Relaxed structures: P63/mmc Ti2GaC(0001) on P63/mcm Zr5Si3(0001)

7 cells of Ti2GaC(0001) on 1 of Zr5Si3(0001), with [5-4-10] along [11-20]; the film is strained by −1.5% and −1.5% in the plane and +0.9% along its normal. The learned potential PET-MAD placed the film on the substrate, for up to three pairs of terminations. DFT then relaxed up to 6 Å on each side of the interface, with the rest of the substrate held and the rest of the film rigid, and the same atoms of each slab alone.

The interface (14 C, 14 Ga, 15 Si, 28 Ti and 25 Zr atoms), relaxed in r2SCAN+rVV10:
96
Lattice="7.9853 0 0 -3.9926 6.9155 0 0 0 40.32" pbc="T T F"
Zr 3.993 2.313 7.263
Zr -0.004 4.614 7.264
Si 3.164 0.003 8.56
Si -1.582 2.743 8.563
Si 2.411 4.179 8.563
Zr 5.977 0.004 8.777
Zr 1.005 1.74 8.778
Zr -2.99 5.184 8.779
Zr 3.995 2.306 10.004
Zr -0.001 4.612 10.003
Zr 2.031 0 11.399
Si 4.878 -0.001 11.403
Zr 6.969 1.758 11.398
Si 1.555 2.692 11.401
Si -2.438 4.222 11.403
Zr 2.976 5.156 11.399
Zr 3.993 2.305 12.79
Zr 0 4.61 12.79
Si 3.107 0 14.178
Zr 5.958 0 14.178
Zr 1.014 1.756 14.178
Si -1.554 2.691 14.178
Si 2.439 4.225 14.178
Zr -2.979 5.16 14.178
Zr 4.008 2.31 15.567
Zr -0.001 4.623 15.602
Si 1.556 2.728 16.927
Si -2.42 4.223 16.931
Si 0.87 6.902 16.939
Zr 2.062 0.014 16.976
Zr 6.952 1.776 16.972
Zr 2.986 5.151 16.979
Zr 3.995 2.313 18.383
Zr -0.011 4.611 18.63
Zr 0.952 1.685 19.5
Zr -3.026 5.266 19.504
Zr 2.063 6.914 19.502
Si 3.149 0.084 19.808
Si 6.355 2.687 19.807
Si 2.469 4.164 19.805
Ti 3.988 2.298 21.712
Ti 1.677 0.297 22.004
Ti 6.882 1.296 22.005
Ti 1.126 3.3 21.975
Ti -1.692 4.279 21.971
Ti 3.417 5.303 22.009
Ti 0.554 6.229 21.963
C 5.122 0.98 23.09
C 2.282 1.979 23.093
C 4.564 3.939 23.093
C -0.577 2.96 23.169
C 1.71 4.932 23.167
C -1.143 5.921 23.164
C 3.991 6.911 23.218
Ti 3.426 0.68 24.25
Ti 5.674 2.617 24.248
Ti 0.584 1.655 24.315
Ti 2.874 3.598 24.251
Ti -0.003 4.606 24.303
Ti -2.844 5.574 24.314
Ti 2.256 6.584 24.312
Ga 1.706 0.323 26.491
Ga 6.84 1.31 26.491
Ga 3.988 2.298 26.491
Ga 1.136 3.286 26.491
Ga -1.716 4.274 26.491
Ga 3.417 5.262 26.491
Ga 0.566 6.25 26.491
Ti 3.415 0.65 28.661
Ti 0.563 1.638 28.661
Ti 5.696 2.626 28.661
Ti 2.845 3.614 28.661
Ti -0.007 4.602 28.661
Ti -2.859 5.59 28.661
Ti 2.274 6.578 28.661
C 5.125 0.98 29.813
C 2.273 1.968 29.813
C -0.579 2.956 29.813
C 4.554 3.944 29.813
C 1.702 4.932 29.813
C -1.149 5.92 29.813
C 3.984 6.908 29.813
Ti 1.703 0.321 30.981
Ti 6.837 1.309 30.981
Ti 3.985 2.297 30.981
Ti 1.133 3.285 30.981
Ti -1.719 4.273 30.981
Ti 3.414 5.261 30.981
Ti 0.562 6.249 30.981
Ga 3.415 0.655 33.129
Ga 0.563 1.643 33.129
Ga 5.696 2.631 33.129
Ga 2.845 3.619 33.129
Ga -0.007 4.607 33.129
Ga -2.859 5.595 33.129
Ga 2.274 6.583 33.129

The strained slab of P63/mmc Ti2GaC(0001) alone (14 C, 14 Ga and 28 Ti atoms), relaxed in r2SCAN+rVV10:
56
Lattice="7.9853 0 0 -3.9926 6.9155 0 0 0 25.6" pbc="T T F"
Ti 1.712 0.342 7.217
Ti 6.845 1.33 7.217
Ti 3.993 2.318 7.217
Ti 1.141 3.306 7.217
Ti -1.711 4.294 7.217
Ti 3.422 5.282 7.217
Ti 0.571 6.27 7.217
C 0 0.01 8.36
C 5.133 0.998 8.36
C 2.281 1.986 8.36
C -0.571 2.974 8.36
C 4.563 3.962 8.359
C 1.711 4.949 8.36
C -1.141 5.937 8.359
Ti 3.421 0.669 9.531
Ti 0.569 1.657 9.531
Ti 5.702 2.644 9.531
Ti 2.85 3.632 9.531
Ti -0.002 4.62 9.531
Ti -2.854 5.608 9.531
Ti 2.28 6.596 9.531
Ga 1.708 0.335 11.729
Ga 6.841 1.323 11.729
Ga 3.989 2.311 11.729
Ga 1.137 3.299 11.729
Ga -1.715 4.287 11.729
Ga 3.419 5.275 11.729
Ga 0.567 6.263 11.729
Ti 3.416 0.663 13.899
Ti 0.564 1.651 13.899
Ti 5.698 2.639 13.899
Ti 2.846 3.626 13.899
Ti -0.006 4.614 13.899
Ti -2.858 5.602 13.899
Ti 2.275 6.59 13.899
C 7.978 0.005 15.052
C 5.126 0.993 15.052
C 2.274 1.981 15.052
C -0.578 2.969 15.052
C 4.555 3.957 15.052
C 1.704 4.944 15.052
C -1.148 5.932 15.052
Ti 1.704 0.334 16.22
Ti 6.838 1.322 16.22
Ti 3.986 2.31 16.22
Ti 1.134 3.298 16.22
Ti -1.718 4.286 16.22
Ti 3.415 5.274 16.22
Ti 0.563 6.261 16.22
Ga 3.416 0.668 18.367
Ga 0.564 1.656 18.367
Ga 5.698 2.643 18.367
Ga 2.846 3.631 18.367
Ga -0.006 4.619 18.367
Ga -2.858 5.607 18.367
Ga 2.275 6.595 18.367

The interface (14 C, 14 Ga, 15 Si, 28 Ti and 25 Zr atoms), relaxed in r2SCAN+rVV10:
96
Lattice="7.9853 0 0 -3.9926 6.9155 0 0 0 38.4" pbc="T T F"
Si 3.064 0.002 6.862
Zr 5.979 0.002 6.876
Zr 1.004 1.743 6.875
Si -1.534 2.656 6.862
Si 2.459 4.262 6.863
Zr -2.991 5.181 6.875
Zr 3.994 2.306 7.982
Zr -0.003 4.612 7.981
Si 4.869 0.001 9.495
Si 1.558 2.699 9.494
Si -2.434 4.216 9.495
Zr 2.027 0.001 9.564
Zr -1.015 1.758 9.565
Zr 2.977 5.158 9.565
Zr 3.993 2.304 10.902
Zr 0 4.611 10.9
Si 3.107 0 12.305
Zr 5.958 0 12.305
Zr 1.014 1.756 12.305
Si -1.554 2.691 12.305
Si 2.439 4.225 12.305
Zr -2.979 5.16 12.305
Zr 3.993 2.305 13.693
Zr 0 4.61 13.693
Zr -1.004 1.739 15.069
Si 1.574 2.718 15.118
Si 5.555 4.204 15.095
Zr 3.003 5.185 15.072
Zr -1.977 6.915 15.066
Si 0.872 6.907 15.108
Zr 4.01 2.29 16.485
Zr -0.01 4.602 16.462
Si -1.588 2.759 17.711
Si 2.381 4.108 17.7
Si -0.781 6.907 17.694
Zr 0.997 1.668 17.879
Zr 4.967 5.199 17.86
Zr 2.03 6.909 17.869
Zr 4.039 2.296 19.343
Zr -0.013 4.585 19.34
Ga 2.381 0.076 20.123
Ga 2.84 4.8 20.13
Ga 6.777 2.033 20.174
Ga 3.984 6.888 20.294
Ga 1.471 2.659 20.471
Ga -2.414 4.405 20.506
Ga 0.975 6.778 20.497
Ti 3.922 2.317 22.548
Ti 6.267 0.37 22.619
Ti 1.071 1.28 22.596
Ti -1.201 3.316 22.569
Ti 1.641 4.298 22.552
Ti 4.45 5.301 22.619
Ti -0.621 6.253 22.557
C 4.504 0.681 23.729
C 2.224 2.64 23.731
C 5.057 3.63 23.739
C -0.061 4.622 23.713
C -2.339 6.58 23.745
C -0.617 1.675 23.764
C 2.771 5.617 23.762
Ti 7.925 0.013 24.914
Ti 2.795 0.995 24.88
Ti 5.638 1.994 24.889
Ti 0.519 2.982 24.884
Ti 3.347 3.956 24.889
Ti -1.778 4.941 24.884
Ti 1.067 5.946 24.886
Ga 6.213 0.345 27.093
Ga 1.08 1.333 27.093
Ga 3.932 2.321 27.093
Ga -1.202 3.308 27.093
Ga 1.65 4.296 27.093
Ga 4.502 5.284 27.093
Ga -0.631 6.272 27.093
Ti 7.925 0.016 29.266
Ti 2.791 1.004 29.266
Ti 5.643 1.992 29.266
Ti 0.51 2.979 29.266
Ti 3.362 3.967 29.266
Ti -1.772 4.955 29.266
Ti 1.08 5.943 29.266
C 4.502 0.673 30.419
C -0.631 1.661 30.419
C 2.221 2.649 30.419
C 5.073 3.637 30.419
C -0.061 4.625 30.419
C 2.791 5.613 30.419
C -2.342 6.601 30.419
Ti 6.211 0.344 31.587
Ti 1.078 1.332 31.587
Ti 3.93 2.32 31.587
Ti -1.204 3.308 31.587
Ti 1.648 4.296 31.587
Ti 4.5 5.284 31.587
Ti -0.633 6.272 31.587

The strained slab of P63/mmc Ti2GaC(0001) alone (14 C, 14 Ga and 28 Ti atoms), relaxed in r2SCAN+rVV10:
56
Lattice="7.9853 0 0 -3.9926 6.9155 0 0 0 25.6" pbc="T T F"
Ga 2.812 0.98 7.201
Ga 5.664 1.967 7.201
Ga 0.531 2.955 7.201
Ga 3.383 3.943 7.201
Ga -1.751 4.931 7.201
Ga 1.101 5.919 7.201
Ga 3.953 6.907 7.201
Ti 6.24 0.314 9.352
Ti 1.106 1.302 9.352
Ti 3.958 2.29 9.352
Ti -1.175 3.278 9.352
Ti 1.677 4.266 9.352
Ti 4.529 5.253 9.352
Ti -0.605 6.241 9.352
C 4.523 0.645 10.525
C -0.611 1.633 10.525
C 2.241 2.621 10.525
C 5.093 3.609 10.526
C -0.04 4.597 10.525
C 2.811 5.585 10.526
C -2.322 6.573 10.526
Ti 2.806 0.976 11.666
Ti 5.658 1.964 11.666
Ti 0.525 2.952 11.666
Ti 3.376 3.94 11.666
Ti -1.757 4.928 11.666
Ti 1.095 5.916 11.666
Ti 3.947 6.904 11.666
Ga 6.235 0.315 13.873
Ga 1.102 1.303 13.873
Ga 3.954 2.291 13.873
Ga -1.179 3.279 13.873
Ga 1.672 4.267 13.873
Ga 4.524 5.255 13.873
Ga -0.609 6.243 13.873
Ti 2.814 0.974 16.046
Ti 5.665 1.962 16.046
Ti 0.532 2.95 16.046
Ti 3.384 3.938 16.046
Ti -1.749 4.926 16.046
Ti 1.102 5.914 16.046
Ti 3.954 6.902 16.046
C 4.524 0.644 17.199
C -0.609 1.632 17.199
C 2.243 2.62 17.199
C 5.095 3.608 17.199
C -0.039 4.595 17.199
C 2.813 5.583 17.199
C -2.32 6.571 17.199
Ti 6.234 0.315 18.366
Ti 1.1 1.303 18.366
Ti 3.952 2.291 18.366
Ti -1.181 3.279 18.366
Ti 1.671 4.266 18.366
Ti 4.522 5.254 18.366
Ti -0.611 6.242 18.366

The interface (14 C, 14 Ga, 15 Si, 28 Ti and 25 Zr atoms), relaxed in r2SCAN+rVV10:
96
Lattice="7.9853 0 0 -3.9926 6.9155 0 0 0 40.32" pbc="T T F"
Zr 3.992 2.314 7.185
Si 3.142 0.065 8.496
Si 6.36 2.692 8.501
Si 2.475 4.168 8.504
Zr 5.987 0.001 8.651
Zr 0.996 1.733 8.654
Zr -2.994 5.196 8.653
Zr -0.004 4.614 9.696
Zr 3.994 2.306 9.93
Zr 2.033 0.005 11.276
Zr 6.964 1.757 11.275
Si 1.536 2.708 11.252
Si -2.417 4.231 11.252
Zr 2.979 5.152 11.275
Si 0.88 6.893 11.252
Zr 3.993 2.305 12.657
Zr 0 4.61 12.657
Si 3.107 0 14.045
Zr 5.958 0 14.045
Zr 1.014 1.756 14.045
Si -1.554 2.691 14.045
Si 2.439 4.225 14.045
Zr -2.979 5.16 14.045
Zr 4.001 2.308 15.439
Zr -0.006 4.617 15.447
Zr 2.018 0.005 16.824
Zr 6.973 1.75 16.817
Si 1.566 2.718 16.834
Si 5.55 4.215 16.83
Zr 2.995 5.185 16.817
Si 0.877 6.913 16.819
Zr -0.002 4.622 18.245
Zr 4.002 2.302 18.262
Zr 0.984 1.758 19.549
Si 6.368 2.708 19.547
Si 2.461 4.158 19.538
Zr -2.963 5.176 19.54
Zr 1.968 6.895 19.542
Si 3.135 0.059 19.551
Ga 0.009 4.625 20.907
Zr 3.986 2.304 21.22
Ga 1.765 0.175 21.965
Ga 6.951 1.448 21.96
Ga 3.259 5.297 21.957
Ga 1.427 2.927 22.135
Ga -2.176 4.197 22.134
Ga 0.765 6.702 22.134
Ti 0.005 4.603 24.058
Ti 3.415 0.67 24.203
Ti 0.568 1.609 24.235
Ti 5.7 2.6 24.205
Ti 2.889 3.618 24.202
Ti -2.866 5.613 24.235
Ti 2.319 6.585 24.238
C -0.567 2.968 25.323
C 1.708 4.924 25.322
C -1.124 5.916 25.323
C 5.135 0.969 25.374
C 2.282 1.978 25.373
C 4.58 3.947 25.376
C -3.986 6.908 25.408
Ti 1.728 0.323 26.524
Ti 6.846 1.325 26.526
Ti 3.998 2.3 26.513
Ti 1.135 3.298 26.492
Ti -1.69 4.281 26.49
Ti 3.417 5.258 26.525
Ti 0.572 6.236 26.494
Ga 3.427 0.649 28.712
Ga 0.575 1.637 28.712
Ga 5.709 2.625 28.712
Ga 2.857 3.613 28.712
Ga 0.005 4.601 28.712
Ga -2.847 5.589 28.712
Ga 2.287 6.577 28.712
Ti 1.717 0.32 30.884
Ti 6.85 1.308 30.884
Ti 3.998 2.296 30.884
Ti 1.146 3.284 30.884
Ti -1.706 4.272 30.884
Ti 3.428 5.26 30.884
Ti 0.576 6.247 30.884
C 5.138 0.979 32.038
C 2.286 1.967 32.038
C -0.566 2.955 32.038
C 4.567 3.943 32.038
C 1.715 4.931 32.038
C -1.137 5.918 32.038
C 3.997 6.906 32.038
Ti 3.426 0.648 33.205
Ti 0.574 1.635 33.205
Ti 5.707 2.623 33.205
Ti 2.855 3.611 33.205
Ti 0.003 4.599 33.205
Ti -2.848 5.587 33.205
Ti 2.285 6.575 33.205
